Relaxed crystal structures

MgGa2TiO6 (P-3m1), relaxed in r2SCAN:
{"group": "P-3m1", "cell": {"a": 3.041, "c": 15.813}, "sites": [["Mg", "1a", 0, 0, 0], ["Ga", "2d", "1/3", "2/3", 0.1816], ["Ti", "1b", 0, 0, 0.5], ["O", "2d", "1/3", "2/3", 0.0694], ["O", "2d", "1/3", "2/3", 0.5586], ["O", "2d", "1/3", "2/3", 0.7758]]}

MgGa2TiO6 (P-1), relaxed in r2SCAN:
{"group": "P-1", "cell": {"a": 6.441, "b": 6.134, "c": 5.834, "alpha": 90.26, "beta": 102.9, "gamma": 76.15}, "sites": [["Mg", "2i", 0.3207, 0.1704, 0.3218], ["Ti", "2i", 0.3216, 0.6769, 0.3008], ["Ga", "2i", 0.1745, 0.9488, 0.7797], ["Ga", "2i", 0.1724, 0.4599, 0.7906], ["O", "2i", 0.324, 0.9032, 0.0958], ["O", "2i", 0.3151, 0.4366, 0.1048], ["O", "2i", 0.3415, 0.9022, 0.559], ["O", "2i", 0.3531, 0.4193, 0.5768], ["O", "2i", 0.9946, 0.2534, 0.2595], ["O", "2i", 0.9915, 0.7544, 0.2534]]}

MgGa2TiO6 (Pna21), relaxed in r2SCAN:
{"group": "Pna2_1", "cell": {"a": 5.082, "b": 8.706, "c": 9.345}, "sites": [["Mg", "4a", 0.6835, 0.8377, 0], ["Ga", "4a", 0.1885, 0.3456, 0.764], ["Ga", "4a", 0.8201, 0.6501, 0.6916], ["Ti", "4a", 0.6697, 0.4711, 0.9818], ["O", "4a", 0.3333, 0.8477, 0.8877], ["O", "4a", 0.0242, 0.491, 0.6274], ["O", "4a", 0.4785, 0.6695, 0.6293], ["O", "4a", 0.5282, 0.6688, 0.125], ["O", "4a", 0.844, 0.3334, 0.8661], ["O", "4a", 0.3528, 0.488, 0.8939]]}

MgGa2TiO6 (R3), relaxed in r2SCAN:
{"group": "R3", "cell": {"a": 5.016, "c": 13.645}, "sites": [["Mg", "3a", 0, 0, 0.357], ["Ti", "3a", 0, 0, 0.1463], ["Ga", "3a", 0, 0, 0.6461], ["Ga", "3a", 0, 0, 0.8594], ["O", "9b", 0.3073, -0.0036, 0.2507], ["O", "9b", 0.6879, 0.9764, 0.7532]]}

MgGa2TiO6 (Imma), relaxed in r2SCAN:
{"group": "Imma", "cell": {"a": 5.98, "b": 17.207, "c": 8.243}, "sites": [["Mg", "8h", 0, 0.1629, 0.4983], ["Ga", "4c", 0.25, 0.25, 0.25], ["Ga", "8h", 0, 0.0873, 0.1092], ["Ga", "4e", 0, 0.75, 0.1149], ["Ti", "8g", 0.25, 0.9247, 0.25], ["O", "8h", 0, 0.9968, 0.2384], ["O", "8h", 0, 0.1716, 0.2522], ["O", "8h", 0, 0.8397, 0.2532], ["O", "16j", 0.2474, 0.0871, 0.9789], ["O", "8i", 0.2578, 0.75, 0.9877]]}

MgGa2TiO6 (P-1), relaxed in r2SCAN:
{"group": "P-1", "cell": {"a": 6.436, "b": 6.13, "c": 6.606, "alpha": 62, "beta": 94.96, "gamma": 76.39}, "sites": [["Mg", "2i", 0.3183, 0.0082, 0.3231], ["Ti", "2i", 0.3208, 0.5141, 0.3019], ["Ga", "2i", 0.1724, 0.5669, 0.7866], ["Ga", "2i", 0.1781, 0.0611, 0.7859], ["O", "2i", 0.3187, 0.8546, 0.1022], ["O", "2i", 0.3217, 0.3833, 0.1007], ["O", "2i", 0.3516, 0.6149, 0.5737], ["O", "2i", 0.3421, 0.1487, 0.5619], ["O", "2i", 0.9892, 0.1222, 0.258], ["O", "2i", 0.9949, 0.6242, 0.2541]]}

MgGa2TiO6 (P2/c), relaxed in r2SCAN:
{"group": "P2/c", "cell": {"a": 9.51, "b": 8.71, "c": 5.069, "beta": 98.61}, "sites": [["Mg", "2e", 0, 0.0919, 0.25], ["Mg", "2e", 0, 0.7193, 0.25], ["Ga", "2f", 0.5, 0.5925, 0.25], ["Ga", "2f", 0.5, 0.2187, 0.25], ["Ti", "4g", 0.2723, 0.0968, 0.7071], ["Ga", "4g", 0.1955, 0.4049, 0.3225], ["O", "4g", 0.3951, 0.5897, 0.8873], ["O", "4g", 0.1303, 0.2364, 0.4829], ["O", "4g", 0.1338, 0.4208, 0.9702], ["O", "4g", 0.1326, 0.0735, 0.9378], ["O", "4g", 0.3664, 0.0789, 0.3784], ["O", "4g", 0.3875, 0.2447, 0.8887]]}

MgGa2TiO6 (R-3), relaxed in r2SCAN:
{"group": "R-3", "cell": {"a": 5.023, "c": 109.206}, "sites": [["Ti", "6c", 0, 0, 0.0184], ["Mg", "6c", 0, 0, 0.0453], ["Ga", "6c", 0, 0, 0.0834], ["Ga", "6c", 0, 0, 0.1082], ["Ga", "6c", 0, 0, 0.1435], ["Ga", "6c", 0, 0, 0.1694], ["Ga", "6c", 0, 0, 0.2048], ["Ga", "6c", 0, 0, 0.2307], ["Ti", "6c", 0, 0, 0.2667], ["Mg", "6c", 0, 0, 0.2935], ["Mg", "6c", 0, 0, 0.3307], ["Ti", "6c", 0, 0, 0.3575], ["Ti", "6c", 0, 0, 0.3942], ["Mg", "6c", 0, 0, 0.4218], ["Ga", "6c", 0, 0, 0.4565], ["Ga", "6c", 0, 0, 0.4824], ["O", "18f", 0.6846, 0.9798, 0.0315], ["O", "18f", 0.3051, 0.0146, 0.095], ["O", "18f", 0.6966, -0.0001, 0.1565], ["O", "18f", 0.3031, -0.0019, 0.2177], ["O", "18f", 0.6849, 0.978, 0.2798], ["O", "18f", 0.3155, 0.0198, 0.3444], ["O", "18f", 0.6839, 0.9963, 0.407], ["O", "18f", 0.3037, -0.0002, 0.4694]]}

MgGa2SnO6 (Pna21), relaxed in r2SCAN:
{"group": "Pna2_1", "cell": {"a": 5.164, "b": 8.928, "c": 9.461}, "sites": [["Mg", "4a", 0.6783, 0.8362, 0], ["Sn", "4a", 0.1933, 0.3521, 0.7763], ["Ga", "4a", 0.8185, 0.6564, 0.6995], ["Ga", "4a", 0.6783, 0.4677, 0.9929], ["O", "4a", 0.3303, 0.8511, 0.8954], ["O", "4a", 0.0311, 0.4996, 0.6314], ["O", "4a", 0.4798, 0.6675, 0.6378], ["O", "4a", 0.5034, 0.6868, 0.1396], ["O", "4a", 0.8509, 0.3283, 0.8796], ["O", "4a", 0.3566, 0.4974, 0.907]]}

MgGa2SnO6 (Pna21), relaxed in r2SCAN:
{"group": "Pna2_1", "cell": {"a": 5.317, "b": 8.764, "c": 9.527}, "sites": [["Ga", "4a", 0.6493, 0.8386, 0], ["Sn", "4a", 0.1609, 0.3487, 0.7881], ["Ga", "4a", 0.8271, 0.6616, 0.7052], ["Mg", "4a", 0.6513, 0.4756, 1.011], ["O", "4a", 0.3304, 0.8334, 0.9045], ["O", "4a", 0.0122, 0.494, 0.639], ["O", "4a", 0.5015, 0.6687, 0.6502], ["O", "4a", 0.5429, 0.6873, 0.1385], ["O", "4a", 0.8224, 0.3311, 0.8816], ["O", "4a", 0.3208, 0.5061, 0.9113]]}

MgGa2TiO6 (Pna21), relaxed in r2SCAN+rVV10:
{"group": "Pna2_1", "cell": {"a": 5.063, "b": 8.709, "c": 9.417}, "sites": [["Ga", "4a", 0.6777, 0.8383, 0], ["Ti", "4a", 0.1925, 0.3507, 0.7767], ["Ga", "4a", 0.8296, 0.6561, 0.6963], ["Mg", "4a", 0.6742, 0.4701, 0.9956], ["O", "4a", 0.3424, 0.835, 0.8944], ["O", "4a", 0.0103, 0.4856, 0.6289], ["O", "4a", 0.494, 0.6702, 0.6336], ["O", "4a", 0.5156, 0.6775, 0.1231], ["O", "4a", 0.8593, 0.3224, 0.8601], ["O", "4a", 0.3254, 0.4978, 0.8895]]}

MgGa2TiO6 (P2/c), relaxed in r2SCAN+rVV10:
{"group": "P2/c", "cell": {"a": 9.54, "b": 8.717, "c": 5.069, "beta": 98.94}, "sites": [["Ga", "2e", 0, 0.0895, 0.25], ["Mg", "2e", 0, 0.7199, 0.25], ["Ga", "2f", 0.5, 0.5879, 0.25], ["Mg", "2f", 0.5, 0.2216, 0.25], ["Ti", "4g", 0.2772, 0.0991, 0.7019], ["Ga", "4g", 0.197, 0.4063, 0.3185], ["O", "4g", 0.3933, 0.5867, 0.8902], ["O", "4g", 0.1232, 0.2344, 0.4678], ["O", "4g", 0.1325, 0.421, 0.966], ["O", "4g", 0.1196, 0.0729, 0.9416], ["O", "4g", 0.3598, 0.0731, 0.39], ["O", "4g", 0.3807, 0.248, 0.8696]]}

MgGa2TiO6 (P2/c), relaxed in r2SCAN+rVV10:
{"group": "P2/c", "cell": {"a": 9.438, "b": 8.78, "c": 5.052, "beta": 97.79}, "sites": [["Ga", "2e", 0, 0.0896, 0.25], ["Mg", "2e", 0, 0.7179, 0.25], ["Mg", "2f", 0.5, 0.5848, 0.25], ["Ga", "2f", 0.5, 0.2304, 0.25], ["Ti", "4g", 0.2798, 0.0991, 0.7005], ["Ga", "4g", 0.1968, 0.4039, 0.3094], ["O", "4g", 0.391, 0.6012, 0.8822], ["O", "4g", 0.1234, 0.2321, 0.4651], ["O", "4g", 0.1331, 0.4222, 0.9573], ["O", "4g", 0.1218, 0.0712, 0.9368], ["O", "4g", 0.3659, 0.0769, 0.378], ["O", "4g", 0.3824, 0.2362, 0.8905]]}

MgGa2TiO6 (Pna21), relaxed in r2SCAN:
{"group": "Pna2_1", "cell": {"a": 5.075, "b": 8.73, "c": 9.447}, "sites": [["Ga", "4a", 0.6774, 0.8382, 0], ["Ti", "4a", 0.1921, 0.3509, 0.7767], ["Ga", "4a", 0.8304, 0.6563, 0.6965], ["Mg", "4a", 0.6739, 0.4698, 0.9958], ["O", "4a", 0.3428, 0.8349, 0.8944], ["O", "4a", 0.0104, 0.4858, 0.629], ["O", "4a", 0.4953, 0.6705, 0.6338], ["O", "4a", 0.5166, 0.6777, 0.1226], ["O", "4a", 0.8593, 0.3221, 0.8595], ["O", "4a", 0.3244, 0.4973, 0.8898]]}

MgGa2TiO6 (P-1), relaxed in r2SCAN+rVV10:
{"group": "P-1", "cell": {"a": 6.414, "b": 6.115, "c": 6.588, "alpha": 62.03, "beta": 94.94, "gamma": 76.37}, "sites": [["Mg", "2i", 0.3188, 0.0085, 0.3225], ["Ti", "2i", 0.3212, 0.5142, 0.3019], ["Ga", "2i", 0.1723, 0.5667, 0.7868], ["Ga", "2i", 0.1786, 0.0607, 0.7861], ["O", "2i", 0.321, 0.8547, 0.1019], ["O", "2i", 0.3235, 0.3824, 0.1004], ["O", "2i", 0.3506, 0.6156, 0.5724], ["O", "2i", 0.3418, 0.149, 0.561], ["O", "2i", 0.9899, 0.1224, 0.2575], ["O", "2i", 0.9954, 0.6245, 0.2538]]}

MgGa2SnO6 (P-1), relaxed in r2SCAN:
{"group": "P-1", "cell": {"a": 6.529, "b": 6.263, "c": 6.703, "alpha": 61.74, "beta": 94.36, "gamma": 76.19}, "sites": [["Mg", "2i", 0.3117, 0.016, 0.3151], ["Sn", "2i", 0.311, 0.5128, 0.3127], ["Ga", "2i", 0.177, 0.564, 0.7949], ["Ga", "2i", 0.184, 0.0534, 0.7923], ["O", "2i", 0.3189, 0.8683, 0.1005], ["O", "2i", 0.3243, 0.3711, 0.0978], ["O", "2i", 0.3457, 0.6213, 0.57], ["O", "2i", 0.3427, 0.1404, 0.563], ["O", "2i", 0.9808, 0.1264, 0.2539], ["O", "2i", 0.9782, 0.6276, 0.2549]]}

MgGa2TiO6 (P63mc), relaxed in r2SCAN:
{"group": "P6_3mc", "cell": {"a": 8.77, "c": 9.482}, "sites": [["Mg", "6c", 0.4522, 0.5478, 0], ["Ga", "6c", 0.1094, 0.8906, 0.0006], ["Ga", "6c", 0.2117, 0.7883, 0.6992], ["Ti", "6c", 0.2163, 0.7837, 0.2838], ["O", "2a", 0, 0, 0.0938], ["O", "2b", "1/3", "2/3", 0.1438], ["O", "2b", "1/3", "2/3", 0.6549], ["O", "6c", 0.1177, 0.8823, 0.3909], ["O", "6c", 0.2166, 0.7834, 0.8941], ["O", "6c", 0.4414, 0.5586, 0.3677], ["O", "12d", 0.017, 0.3361, 0.1331]]}

Ga2O3 (P63mc), relaxed in r2SCAN:
{"group": "P6_3mc", "cell": {"a": 8.737, "c": 9.245}, "sites": [["Ga", "6c", 0.4541, 0.5459, 0], ["Ga", "6c", 0.1056, 0.8944, -0.0005], ["Ga", "6c", 0.2121, 0.7879, 0.6919], ["Ga", "6c", 0.2157, 0.7843, 0.291], ["O", "2a", 0, 0, 0.1104], ["O", "2b", "1/3", "2/3", 0.1255], ["O", "2b", "1/3", "2/3", 0.6507], ["O", "6c", 0.1127, 0.8873, 0.3955], ["O", "6c", 0.2209, 0.7791, 0.8952], ["O", "6c", 0.445, 0.555, 0.3775], ["O", "12d", 0.0202, 0.3439, 0.1321]]}
